Relaxed point defects in LaNi4Ru (Cmmm)

Each is one defect in a periodic cell, named by the atoms that it adds and removes. Nearby atoms may have rearranged, and its site needn't be the most stable one. Unless it was free, the lattice is the bulk crystal's, which may come from another functional.

One interstitial H atom (HLa6Ni24Ru6, net moment 17.4 μB), relaxed in r2SCAN with the lattice free:
37
Lattice="0 0 -8.0383 -7.6554 4.3654 4.0192 -15.3107 17.4618 16.0766" pbc="T T T"
Ni -2.55 1.463 -4.015
La -7.602 4.366 -4.015
H -5.109 4.366 -4.015
Ru -5.109 4.366 -2.061
Ni -8.937 6.549 -2.005
Ni -6.38 6.581 -1.973
Ni -5.109 2.961 0.004
La -7.62 4.366 0.004
Ni -5.109 5.771 0.004
Ni -7.712 7.315 0.004
La -10.272 8.731 0.004
Ni -8.937 6.549 2.014
Ni -6.38 6.581 1.982
Ru -7.684 8.731 2.024
Ni -11.494 10.947 2.046
Ru -5.109 4.366 2.07
Ni -7.669 7.268 4.024
La -10.255 8.731 4.024
La -12.765 13.097 4.024
Ru -7.684 8.731 6.023
Ni -11.494 10.947 6.002
Ni -14.036 15.247 6.002
Ni -16.592 15.279 6.033
Ni -12.765 10.431 8.043
Ni -10.205 11.634 8.043
La -12.765 13.097 8.043
Ni -15.324 14.56 8.043
Ni -17.817 16.046 8.043
Ni -19.149 19.612 10.021
Ni -14.036 15.247 10.084
Ni -16.592 15.279 10.052
Ru -17.845 17.462 10.062
Ni -15.368 14.513 12.062
Ni -20.42 20.127 12.062
Ru -17.845 17.462 14.061
Ni -19.149 19.612 14.103
Ni -17.817 18.878 16.081
